Relaxed crystal structures

LiSrSb (F-43m), relaxed in r2SCAN:
{"group": "F-43m", "cell": {"a": 7.416}, "sites": [["Sr", "4a", 0, 0, 0], ["Li", "4b", 0.5, 0.5, 0.5], ["Sb", "4c", 0.25, 0.25, 0.25]]}

LiAl3Sb2Te2 (F-43m), relaxed in r2SCAN:
{"group": "F-43m", "cell": {"a": 12.354}, "sites": [["Li", "4a", 0, 0, 0], ["Li", "4b", 0.5, 0.5, 0.5], ["Al", "24g", 0.0111, 0.25, 0.25], ["Sb", "16e", 0.1195, 0.1195, 0.1195], ["Te", "16e", 0.6277, 0.6277, 0.6277]]}

LiBaSb (F-43m), relaxed in r2SCAN:
{"group": "F-43m", "cell": {"a": 7.74}, "sites": [["Ba", "4a", 0, 0, 0], ["Li", "4b", 0.5, 0.5, 0.5], ["Sb", "4c", 0.25, 0.25, 0.25]]}
